Relaxed structures from a DFT study of interstitial H near the interface of amorphous Al2O3 on amorphous InGa3Zn2O8

They can include metastable forms and reference structures, such as a clean host or a free molecule. Learned potentials proposed many of the starting structures, and made any amorphous part.

A periodic cell (Al52Ga30HIn10O158Zn20, charge +1), relaxed in r2SCAN:
271
Lattice="11 0 0 0 11 0 0 0 25.3497" pbc="T T T"
Ga 8.351 3.898 0.233
O 7.853 9.377 0.229
O 0.27 9.901 0.287
In 2.503 3.9 0.437
Zn 7.542 0.326 0.719
Zn 3.592 0.676 0.685
O 5.597 7.192 0.736
Ga 9.572 9.089 0.93
Ga 5.53 5.231 0.964
Ga 3.425 7.337 1.008
O 5.779 3.191 1.212
O 3.673 5.465 1.169
O 8.933 5.458 1.164
O 1.502 7.721 1.202
In 10.967 6.187 1.252
O 8.964 2.818 1.62
O 2.978 2.289 1.681
Zn 10.911 2.867 1.695
O 3.281 10.102 1.733
O 0.352 0.987 1.762
Zn 1.432 9.696 1.901
O 8.967 10.551 2.144
O 6.257 0.351 2.194
O 0.768 4.461 2.331
O 9.849 7.795 2.331
Ga 6.022 2.096 2.625
O 5.996 5.504 2.804
Zn 8.286 6.411 2.763
O 3.914 7.817 2.787
Ga 10.279 0.377 3.15
O 7.24 7.997 3.119
Zn 8.666 3.696 3.266
Ga 5.604 7.281 3.331
Ga 2.804 2.009 3.459
Ga 3.84 9.863 3.453
In 7.271 10.011 3.478
O 0.362 9.828 3.598
O 4.629 2.547 3.869
Zn 4.748 4.581 3.898
O 0.927 6.714 3.886
O 7.261 2.466 3.951
Ga 10.691 8.072 3.964
O 2.855 0.344 4.139
Ga 1.245 4.81 4.081
O 10.003 1.847 4.28
O 8.716 5.251 4.307
Zn 2.774 7.133 4.319
O 5.401 9.773 4.414
O 1.735 2.942 4.587
O 3.088 5.207 4.688
O 8.63 10.685 4.949
O 2.926 8.908 5.042
Zn 1.58 10.343 5.116
Ga 8.307 1.534 5.202
O 5.139 7.218 5.166
Ga 5.479 2.469 5.559
O 5.89 4.276 5.625
O 10.04 8.015 5.654
Zn 10.717 2.89 5.844
O 0.512 4.694 5.836
Ga 4.589 8.844 5.972
O 6.648 1.175 6.127
In 7.808 4.996 6.205
Zn 4.795 5.857 6.417
O 8.761 2.873 6.497
In 2.438 3.87 6.525
Zn 10.744 6.33 6.586
O 4.039 2.435 6.741
In 9.124 9.588 6.705
O 0.557 10.303 6.698
O 4.512 10.441 7
O 7.09 9.183 7.23
Ga 6.288 10.819 7.347
O 0.96 2.444 7.441
O 9.18 5.758 7.492
O 1.336 7.043 7.478
Zn 1.559 0.588 7.718
O 6.312 6.009 7.659
O 3.644 5.078 7.767
O 4.208 8.037 7.791
Ga 0.857 8.739 7.756
O 8.88 0.269 8.098
Ga 4.434 1.921 8.452
In 8.037 2.215 8.461
O 10.125 8.856 8.483
O 6.116 1.154 8.7
Zn 2.875 6.695 8.714
Ga 3.856 9.77 8.682
In 6.178 7.826 8.764
O 3.139 0.74 8.906
Ga 5.443 4.827 8.941
O 2.025 9.524 8.895
O 7.123 3.986 9.087
Ga 0.368 2.72 9.2
Zn 8.792 5.094 9.23
O 9.652 3.213 9.541
O 4.515 3.279 9.689
O 5.461 9.681 9.662
O 0.244 0.89 9.776
O 1.597 3.947 9.834
Ga 9.597 10.934 9.802
Ga 9.51 7.909 9.918
O 4.854 6.294 9.97
O 7.769 7.389 10.002
Zn 1.881 0.009 10.346
O 10.015 6.217 10.409
Zn 6.331 0.216 10.501
O 8.2 0.991 10.585
O 2.075 6.914 10.626
Ga 3.072 3.358 10.816
O 9.816 9.474 11.002
In 0.719 5.384 11.202
O 2.979 9.798 11.318
O 2.513 1.746 11.541
In 9.164 2.586 11.673
Zn 7.893 6.277 11.657
Ga 4.453 6.342 11.767
Ga 2.2 8.275 11.892
O 3.525 4.671 12.049
O 0.015 3.506 12.085
O 8.212 4.439 12.134
O 5.464 0.721 12.238
O 6.12 6.806 12.419
Zn 3.61 0.189 12.504
O 10.279 1.044 12.818
Ga 1.052 1.573 12.757
Ga 9.89 9.128 12.852
O 3.531 7.479 12.963
O 8.55 7.821 12.967
O 0.647 8.342 13.014
H 6.16 10.428 13.101
O 0.63 5.658 13.302
Ga 6.187 1.917 13.43
O 1.928 0.062 13.491
O 8.026 2.111 13.644
O 5.971 3.703 13.642
Ga 6.832 8.016 13.613
Zn 4.066 4.132 13.781
Al 7.843 4.113 13.826
Al 0.163 4.067 13.87
O 6.586 9.951 13.857
O 1.388 2.787 14.043
Al 0.7 7.074 14.29
O 9.687 10.022 14.45
Ga 9.473 0.947 14.588
O 9.531 4.032 14.601
O 7.496 5.639 14.781
Al 3.745 7.508 14.804
O 4.208 5.71 15.017
O 5.527 1.367 15.132
O 5.774 7.611 15.106
O 3.401 9.313 15.086
Al 2.026 10.485 15.127
O 2.105 6.826 15.267
O 10.346 7.295 15.366
Al 6.491 10.894 15.432
O 3.316 3.441 15.527
Al 5.874 5.779 15.649
Al 8.791 6.494 15.748
Al 1.514 2.512 15.819
O 0.84 4.307 15.847
O 8.097 0.373 15.941
O 10.57 1.913 15.876
Al 2.537 5.149 15.863
O 2.344 0.956 16.042
Al 9.968 9.01 15.976
O 0.704 9.672 16.03
O 8.257 8.223 16.061
Al 4.807 2.708 16.193
Al 9.854 3.572 16.388
O 5.864 4.119 16.477
O 5.759 9.787 16.528
Al 4.088 9.353 16.743
Al 6.61 8.2 16.776
O 9.033 5.184 16.936
O 8.156 2.872 16.968
O 4.107 7.641 17.019
O 6.727 6.368 17.191
Al 7.374 4.418 17.388
Al 8.054 1.222 17.514
O 2.648 5.308 17.607
O 4.389 1.948 17.678
O 2.951 10.202 17.654
O 1.633 2.584 17.764
Al 1.201 9.638 17.765
Al 2.761 1.03 17.925
O 10.254 9.134 18.081
O 10.409 3.481 18.196
Al 2.933 6.98 18.159
O 1.474 7.969 18.224
O 6.613 0.609 18.324
Al 1.286 4.345 18.367
O 9.458 0.833 18.5
Al 0.017 1.82 18.545
O 6.935 8.537 18.486
O 0.986 0.229 18.577
O 0.211 5.739 18.586
Al 9.557 5.067 18.967
Al 7.337 6.833 18.963
Al 10.841 7.442 18.958
O 7.601 4.789 19.101
O 9.085 6.876 19.079
Al 5.218 1.558 19.231
Al 6.46 10.058 19.419
Al 9.547 10.258 19.351
O 4.797 9.356 19.642
O 3.476 0.941 19.679
O 3.537 6.802 19.785
O 6.053 2.911 20.138
O 1.972 4.253 20.083
O 6.037 6.44 20.103
O 8.057 10.102 20.233
O 0.568 1.912 20.252
Al 1.081 0.162 20.482
Al 6.219 4.699 20.549
O 5.8 0.462 20.627
Al 4.986 7.838 20.641
O 2.186 9.744 20.59
O 9.875 4.709 20.684
O 0.274 7.502 20.678
Al 3.861 10.47 20.685
Al 3.026 5.503 20.841
O 10.538 10.326 20.771
Al 1.392 3.039 21.265
O 4.452 4.602 21.399
Al 6.659 1.812 21.5
Al 1.811 8.159 21.543
Al 0.127 5.837 21.555
O 6.343 8.611 21.579
O 1.884 6.26 21.944
O 3.677 8.21 21.89
Al 7.701 9.586 21.9
O 8.338 2.353 21.977
O 7.267 4.885 22.042
Al 8.953 4.218 22.154
O 1.097 0.413 22.276
O 2.769 2.453 22.266
O 0.496 3.991 22.409
O 4 10.935 22.489
Al 10.714 10.187 22.598
Al 4.209 3.398 22.68
O 9.185 9.065 22.726
O 9.854 6.04 22.777
O 7.187 0.117 22.852
O 5.701 2.463 22.854
O 0.901 8.837 23.044
Al 2.567 0.827 23.056
O 5.072 6.394 23.431
Al 8.532 1.378 23.476
Al 6.646 5.772 23.456
Al 4.279 7.913 23.495
Al 5.458 10.81 23.536
Al 9.315 7.481 23.56
O 10.03 0.486 23.882
O 9.315 3.763 23.95
Al 0.081 3.974 24.086
O 7.644 7.12 24.05
O 5.456 9.145 24.142
O 4.097 3.494 24.439
O 2.95 8.02 24.648
O 2.15 0.555 24.708
Al 5.752 2.602 24.779
O 6.684 4.584 24.835
Al 1.122 8.393 24.791
O 5.169 0.868 24.913
O 7.578 1.923 24.878
O 0.961 5.176 25.009
O 10.332 7.707 24.999
O 0.556 2.603 25.095
Al 6.641 8.201 25.079
Al 0.442 0.757 25.24

A periodic cell (Al52Ga30HIn10O158Zn20, net moment 1 μB), relaxed in r2SCAN:
271
Lattice="11 0 0 0 11 0 0 0 25.3497" pbc="T T T"
Ga 8.356 3.909 0.231
O 7.86 9.379 0.229
O 0.273 9.909 0.285
In 2.501 3.905 0.438
Zn 7.563 0.332 0.715
Zn 3.592 0.681 0.679
O 5.609 7.199 0.751
Ga 9.578 9.089 0.932
Ga 5.531 5.233 0.957
Ga 3.424 7.345 0.999
O 5.777 3.187 1.206
O 3.674 5.473 1.154
O 8.944 5.465 1.161
O 1.504 7.731 1.194
In 10.976 6.191 1.25
O 8.965 2.821 1.611
O 2.978 2.291 1.677
Zn 10.91 2.867 1.697
O 3.284 10.105 1.722
O 0.351 0.987 1.766
Zn 1.433 9.711 1.903
O 8.98 10.555 2.141
O 6.268 0.343 2.178
O 0.781 4.459 2.32
O 9.863 7.798 2.333
Ga 6.031 2.087 2.615
O 6.003 5.497 2.793
Zn 8.3 6.4 2.775
O 3.919 7.821 2.773
O 7.257 7.994 3.108
Ga 10.285 0.376 3.168
Zn 8.678 3.671 3.279
Ga 5.616 7.281 3.3
Ga 3.846 9.856 3.443
Ga 2.814 2.005 3.458
In 7.287 10.01 3.474
O 0.378 9.832 3.61
O 7.274 2.437 3.94
O 4.641 2.531 3.861
Zn 4.776 4.567 3.906
O 0.952 6.715 3.86
Ga 10.714 8.068 3.964
O 2.859 0.337 4.129
Ga 1.263 4.809 4.072
O 10.007 1.861 4.284
O 8.716 5.232 4.31
Zn 2.799 7.127 4.317
O 5.415 9.764 4.39
O 1.746 2.943 4.579
O 3.105 5.202 4.668
O 8.672 10.672 4.932
O 2.952 8.903 5.034
O 5.152 7.208 5.137
Zn 1.609 10.334 5.138
Ga 8.311 1.515 5.213
Ga 5.485 2.435 5.559
O 5.903 4.244 5.619
O 10.059 8.001 5.649
O 0.526 4.708 5.821
Zn 10.695 2.925 5.865
Ga 4.625 8.838 5.96
O 6.651 1.126 6.102
In 7.814 4.981 6.221
Zn 4.811 5.853 6.397
O 8.753 2.857 6.503
In 2.445 3.862 6.521
Zn 10.766 6.332 6.618
O 4.037 2.416 6.726
In 9.142 9.566 6.705
O 0.607 10.284 6.731
O 4.544 10.43 6.987
O 7.109 9.151 7.21
O 0.949 2.481 7.446
Ga 6.321 10.796 7.382
O 9.208 5.719 7.49
O 1.363 7.044 7.498
O 6.327 5.998 7.629
O 3.657 5.075 7.735
Zn 1.504 0.626 7.754
O 4.239 8.029 7.766
Ga 0.889 8.738 7.816
O 8.867 0.252 8.076
Ga 4.438 1.899 8.438
In 8.043 2.216 8.489
O 10.137 8.843 8.484
O 6.124 1.157 8.687
Zn 2.926 6.698 8.706
Ga 3.877 9.759 8.663
In 6.206 7.799 8.769
O 3.139 0.708 8.868
Ga 5.454 4.811 8.927
O 2.069 9.445 8.996
O 7.134 3.995 9.081
Ga 0.372 2.749 9.224
Zn 8.789 5.155 9.272
O 9.654 3.233 9.543
O 5.51 9.683 9.613
O 0.266 0.871 9.703
O 4.5 3.274 9.651
O 1.63 3.954 9.83
Ga 9.596 10.941 9.789
O 4.878 6.283 9.934
Ga 9.539 7.891 9.934
O 7.827 7.239 9.95
O 10.177 6.237 10.333
Zn 1.935 0.028 10.363
O 8.209 1.019 10.544
Zn 6.301 0.233 10.551
O 2.274 6.916 10.704
Ga 3.095 3.322 10.825
O 9.778 9.476 10.985
In 0.817 5.4 11.213
O 3.053 9.861 11.388
O 2.431 1.734 11.506
In 9.132 2.626 11.665
Zn 7.749 6.318 11.743
Ga 4.317 6.409 11.71
Ga 2.214 8.357 11.937
O 5.327 1.061 11.999
O 3.5 4.669 12.035
O 0.003 3.526 12.064
O 8.182 4.485 12.131
O 5.995 6.961 12.359
Zn 3.631 0.233 12.603
Ga 1 1.581 12.736
O 10.23 1.071 12.783
Ga 9.824 9.108 12.837
O 8.451 7.855 12.946
O 3.465 7.495 13.026
O 0.607 8.325 12.968
O 0.681 5.647 13.303
Ga 6.165 1.875 13.384
O 1.771 0 13.457
Ga 6.683 8.27 13.507
O 8.009 2.133 13.616
O 5.968 3.689 13.664
Al 0.152 4.068 13.846
Al 7.812 4.102 13.822
Zn 4.094 4.151 13.763
O 6.557 10.069 13.771
H 3.82 0.997 14.044
O 1.365 2.779 14.03
Al 0.714 7.078 14.269
O 9.702 10.034 14.419
Ga 9.434 0.956 14.562
O 9.526 4.043 14.58
O 7.484 5.623 14.778
Al 3.734 7.524 14.845
O 4.192 5.72 15.022
O 5.764 7.636 15.084
O 3.352 9.334 15.091
Al 1.972 10.486 15.115
O 5.587 1.41 15.153
O 2.082 6.837 15.3
O 10.328 7.304 15.3
Al 6.5 10.861 15.316
O 3.305 3.443 15.517
Al 5.872 5.813 15.618
Al 8.773 6.512 15.706
Al 1.497 2.519 15.805
O 8.095 0.373 15.917
O 10.552 1.922 15.864
O 0.831 4.306 15.852
Al 2.534 5.15 15.854
Al 9.952 9.017 15.924
O 2.312 0.954 16.028
O 0.673 9.675 16.047
O 8.28 8.236 16.086
Al 4.82 2.732 16.176
Al 9.849 3.589 16.367
O 5.845 4.157 16.486
O 5.752 9.829 16.508
Al 6.607 8.239 16.729
Al 4.081 9.397 16.724
O 8.149 2.894 16.947
O 9.034 5.21 16.917
O 4.084 7.677 16.996
O 6.723 6.401 17.171
Al 7.37 4.446 17.357
Al 8.042 1.233 17.472
O 2.639 5.318 17.602
O 4.377 1.967 17.662
O 2.944 10.22 17.667
O 1.62 2.589 17.757
Al 1.185 9.647 17.776
Al 2.753 1.046 17.915
Al 2.925 6.995 18.139
O 10.263 9.144 18.131
O 10.401 3.499 18.186
O 1.47 7.98 18.233
O 6.612 0.643 18.326
Al 1.269 4.358 18.348
O 9.437 0.848 18.492
Al 0.001 1.832 18.534
O 6.918 8.57 18.456
O 0.973 0.244 18.582
O 0.202 5.757 18.595
Al 7.325 6.866 18.923
Al 9.542 5.086 18.952
Al 10.826 7.467 18.959
O 7.592 4.803 19.079
O 9.07 6.892 19.082
Al 5.212 1.586 19.212
Al 6.456 10.093 19.378
Al 9.532 10.277 19.355
O 3.472 0.968 19.674
O 4.807 9.378 19.66
O 3.539 6.818 19.766
O 6.042 2.939 20.13
O 1.968 4.262 20.068
O 6.041 6.466 20.085
O 0.554 1.929 20.247
O 8.035 10.096 20.232
Al 1.068 0.18 20.479
Al 6.228 4.727 20.523
O 5.793 0.491 20.622
Al 4.986 7.853 20.638
O 2.183 9.766 20.595
O 9.864 4.721 20.675
O 0.26 7.526 20.682
Al 3.86 10.501 20.676
Al 3.02 5.517 20.817
O 10.518 10.358 20.782
Al 1.388 3.053 21.252
O 4.449 4.629 21.394
Al 6.646 1.844 21.483
Al 0.116 5.853 21.535
Al 1.806 8.172 21.536
O 6.326 8.591 21.631
O 1.874 6.266 21.924
O 3.669 8.204 21.887
Al 7.686 9.581 21.897
O 8.328 2.36 21.975
O 7.264 4.899 22.033
Al 8.952 4.23 22.148
O 1.092 0.431 22.277
O 2.768 2.47 22.26
O 0.486 3.995 22.401
O 3.997 10.944 22.487
Al 10.707 10.199 22.597
Al 4.206 3.422 22.672
O 9.178 9.072 22.723
O 5.699 2.484 22.848
O 9.852 6.052 22.77
O 7.182 0.11 22.856
O 0.899 8.851 23.042
Al 2.565 0.843 23.05
Al 8.517 1.369 23.464
Al 6.647 5.78 23.452
O 5.07 6.396 23.459
Al 4.283 7.92 23.488
Al 5.455 10.81 23.532
Al 9.314 7.489 23.556
O 10.021 0.49 23.882
O 9.313 3.784 23.946
Al 0.079 3.981 24.079
O 7.647 7.123 24.055
O 5.447 9.152 24.161
O 4.094 3.505 24.434
O 2.95 8.027 24.639
O 2.147 0.568 24.704
Al 5.75 2.608 24.771
O 6.688 4.588 24.833
Al 1.123 8.403 24.785
O 5.161 0.879 24.901
O 7.576 1.925 24.87
O 0.963 5.181 25.002
O 10.335 7.714 24.995
O 0.547 2.609 25.093
Al 6.643 8.205 25.082
Al 0.438 0.763 25.239

A periodic cell (Al52Ga30HIn10O158Zn20, net moment 1 μB), relaxed in r2SCAN:
271
Lattice="11 0 0 0 11 0 0 0 25.3497" pbc="T T T"
O 7.863 9.377 0.189
Ga 8.321 3.941 0.273
O 0.283 9.913 0.272
In 2.498 3.903 0.446
O 5.565 7.188 0.605
Zn 7.549 0.324 0.665
Zn 3.596 0.677 0.704
Ga 9.58 9.099 0.921
Ga 5.521 5.24 0.954
Ga 3.451 7.362 0.976
O 3.669 5.482 1.124
O 8.949 5.512 1.088
O 5.801 3.21 1.191
O 1.529 7.742 1.165
In 0.003 6.208 1.268
O 8.983 2.856 1.609
O 2.997 2.291 1.678
Zn 10.925 2.867 1.725
O 3.292 10.075 1.705
O 0.351 0.988 1.777
Zn 1.431 9.709 1.91
O 8.984 10.565 2.102
O 6.271 0.358 2.151
O 0.813 4.462 2.3
O 9.868 7.805 2.317
Ga 6.038 2.1 2.61
Zn 8.296 6.401 2.744
O 6.002 5.532 2.772
O 3.95 7.81 2.758
O 7.246 8.014 3.012
Ga 10.267 0.37 3.183
Zn 8.727 3.644 3.326
Ga 5.632 7.301 3.362
Ga 3.856 9.849 3.434
In 7.292 10.025 3.445
Ga 2.827 2.01 3.465
O 0.377 9.83 3.606
O 0.945 6.717 3.81
O 7.281 2.445 3.926
O 4.65 2.54 3.856
Zn 4.79 4.581 3.907
Ga 10.705 8.068 3.966
O 2.865 0.328 4.108
Ga 1.277 4.81 4.066
O 9.996 1.903 4.257
O 8.713 5.258 4.283
Zn 2.789 7.135 4.287
O 5.43 9.74 4.371
O 1.754 2.953 4.575
O 3.111 5.225 4.653
O 8.703 10.689 4.885
O 2.971 8.896 5.024
Zn 1.62 10.327 5.139
Ga 8.303 1.524 5.213
O 5.201 7.211 5.176
Ga 5.475 2.442 5.569
O 5.899 4.253 5.609
O 10.06 7.999 5.655
O 0.521 4.723 5.805
Zn 10.686 2.936 5.875
Ga 4.642 8.845 5.974
O 6.644 1.121 6.085
In 7.812 5.008 6.206
Zn 4.81 5.846 6.419
O 8.737 2.882 6.489
In 2.433 3.873 6.537
Zn 10.763 6.327 6.632
O 4.025 2.418 6.73
In 9.125 9.573 6.688
O 0.603 10.288 6.726
O 4.551 10.441 6.991
O 7.091 9.144 7.198
O 0.936 2.491 7.444
Ga 6.336 10.808 7.394
O 9.194 5.737 7.5
O 1.325 7.046 7.556
Zn 1.512 0.64 7.736
O 6.329 5.984 7.653
O 3.645 5.085 7.751
O 4.24 8.034 7.77
Ga 0.863 8.754 7.829
O 8.808 0.262 8.05
Ga 4.421 1.902 8.446
In 8.028 2.238 8.48
O 10.111 8.925 8.535
O 6.114 1.17 8.694
Zn 2.931 6.716 8.71
Ga 3.874 9.769 8.665
In 6.201 7.802 8.781
O 3.125 0.709 8.895
Ga 5.458 4.812 8.964
O 2.071 9.434 8.992
Ga 0.362 2.743 9.23
O 7.133 4 9.162
Zn 8.791 5.151 9.277
O 9.641 3.227 9.534
O 5.495 9.689 9.638
O 0.24 0.859 9.692
O 4.492 3.271 9.67
Ga 9.584 10.895 9.747
O 1.626 3.955 9.829
O 4.872 6.291 9.956
O 7.812 7.254 9.99
Ga 9.524 7.905 9.963
O 10.171 6.252 10.345
Zn 1.869 10.983 10.35
Zn 6.301 0.246 10.554
O 8.212 0.979 10.56
Ga 3.079 3.325 10.832
O 2.317 6.915 10.769
O 9.78 9.469 11.038
In 0.828 5.426 11.192
O 2.984 9.841 11.401
O 2.416 1.747 11.547
In 9.115 2.588 11.644
Zn 7.723 6.292 11.746
Ga 4.277 6.409 11.728
O 10.95 3.566 11.986
Ga 2.224 8.34 12.027
O 5.34 1.058 12.059
O 3.494 4.656 12.06
O 8.185 4.465 12.174
O 5.972 6.907 12.407
Zn 3.648 0.289 12.478
O 10.273 1.091 12.861
Ga 1.059 1.531 12.85
Ga 9.815 9.086 12.877
O 8.416 7.855 13.002
O 0.611 8.33 13.042
O 3.467 7.46 13.123
O 0.696 5.639 13.335
Ga 6.167 1.855 13.454
Ga 6.644 8.213 13.546
O 2.005 0.102 13.59
O 8.012 2.111 13.663
O 5.969 3.668 13.736
Al 0.045 4.065 13.692
Zn 4.101 4.168 13.778
Al 7.807 4.078 13.852
O 6.286 9.978 13.897
O 1.263 2.857 14.08
Al 0.746 7.062 14.315
H 4.228 9.693 14.472
O 9.673 10.017 14.47
Ga 9.413 0.94 14.604
O 9.539 4.056 14.617
O 7.487 5.589 14.82
Al 3.777 7.49 14.998
O 3.467 9.335 14.965
O 4.194 5.69 15.107
O 5.467 1.348 15.156
O 5.764 7.578 15.159
Al 2.088 10.51 15.236
O 10.35 7.268 15.337
O 2.092 6.829 15.39
Al 6.389 10.824 15.425
O 3.281 3.429 15.514
Al 5.882 5.751 15.663
Al 8.8 6.465 15.717
Al 1.444 2.536 15.843
O 8.014 0.348 15.933
O 10.535 1.902 15.91
Al 2.544 5.112 15.9
Al 9.974 8.98 15.954
O 0.734 9.624 16.017
O 2.312 1.02 16.067
O 0.847 4.288 16.131
O 8.301 8.183 16.117
Al 4.777 2.696 16.188
Al 9.85 3.568 16.402
O 5.834 4.099 16.521
O 5.71 9.749 16.63
Al 6.648 8.186 16.745
O 8.142 2.853 16.963
O 9.017 5.178 16.955
O 4.021 7.682 17.081
O 6.702 6.35 17.22
Al 7.36 4.39 17.387
Al 8.011 1.192 17.502
O 2.897 10.218 17.516
O 2.689 5.259 17.647
Al 4.326 9.313 17.624
O 4.377 1.939 17.693
O 1.599 2.543 17.828
Al 1.174 9.619 17.757
Al 2.733 1.051 17.917
O 10.248 9.12 18.083
O 10.37 3.475 18.232
Al 1.212 4.338 18.244
Al 2.849 6.921 18.156
O 1.458 7.98 18.292
O 6.609 0.572 18.383
O 9.447 0.833 18.468
O 0.187 5.764 18.549
O 6.895 8.5 18.505
O 0.951 0.195 18.587
Al 10.994 1.814 18.552
Al 9.548 5.064 18.949
Al 7.311 6.79 18.958
Al 10.8 7.444 18.978
O 7.58 4.749 19.11
O 9.052 6.864 19.116
Al 5.219 1.516 19.228
Al 9.585 10.287 19.336
O 4.68 9.34 19.411
Al 6.496 9.972 19.551
O 3.428 0.907 19.665
O 3.524 6.792 19.773
O 1.902 4.276 20.055
O 6.023 6.391 20.119
O 6.078 2.81 20.187
O 8.116 10.201 20.248
O 0.532 1.89 20.268
Al 1.093 0.156 20.475
Al 6.218 4.621 20.535
O 5.674 0.357 20.617
Al 4.947 7.772 20.567
O 2.194 9.737 20.581
O 9.889 4.723 20.671
O 0.251 7.476 20.701
Al 3.867 10.477 20.712
Al 3.009 5.465 20.807
O 10.565 10.296 20.77
Al 1.375 3.044 21.227
O 6.328 8.786 21.222
O 4.433 4.543 21.343
Al 1.796 8.167 21.526
Al 6.678 1.676 21.568
Al 0.149 5.812 21.562
O 3.721 8.29 21.822
O 1.919 6.278 21.937
Al 7.697 9.648 21.89
O 8.355 2.366 21.953
O 7.269 4.87 22.024
Al 8.947 4.225 22.097
O 2.747 2.456 22.244
O 1.09 0.408 22.276
O 0.509 4 22.403
O 3.958 10.947 22.513
Al 10.703 10.21 22.597
Al 4.204 3.372 22.657
O 9.162 9.079 22.723
O 7.071 0.13 22.751
O 9.857 5.982 22.814
O 5.692 2.441 22.855
O 0.889 8.842 23.028
Al 2.54 0.85 23.065
O 5.084 6.423 23.238
Al 6.638 5.775 23.414
Al 4.276 7.921 23.442
Al 9.329 7.477 23.544
Al 5.434 10.835 23.525
Al 8.775 1.758 23.577
O 10.061 0.562 23.905
O 9.329 3.611 23.921
O 7.634 7.142 23.964
O 5.504 9.132 24.02
Al 0.102 3.994 24.082
O 4.093 3.497 24.418
O 2.963 8.036 24.597
O 2.154 0.579 24.72
Al 5.744 2.593 24.767
O 6.691 4.619 24.807
Al 1.128 8.409 24.776
O 5.171 0.859 24.926
O 7.57 1.951 24.87
O 0.961 5.205 24.992
O 10.339 7.722 24.978
Al 6.655 8.213 25.029
O 0.576 2.628 25.102
Al 0.457 0.77 25.269
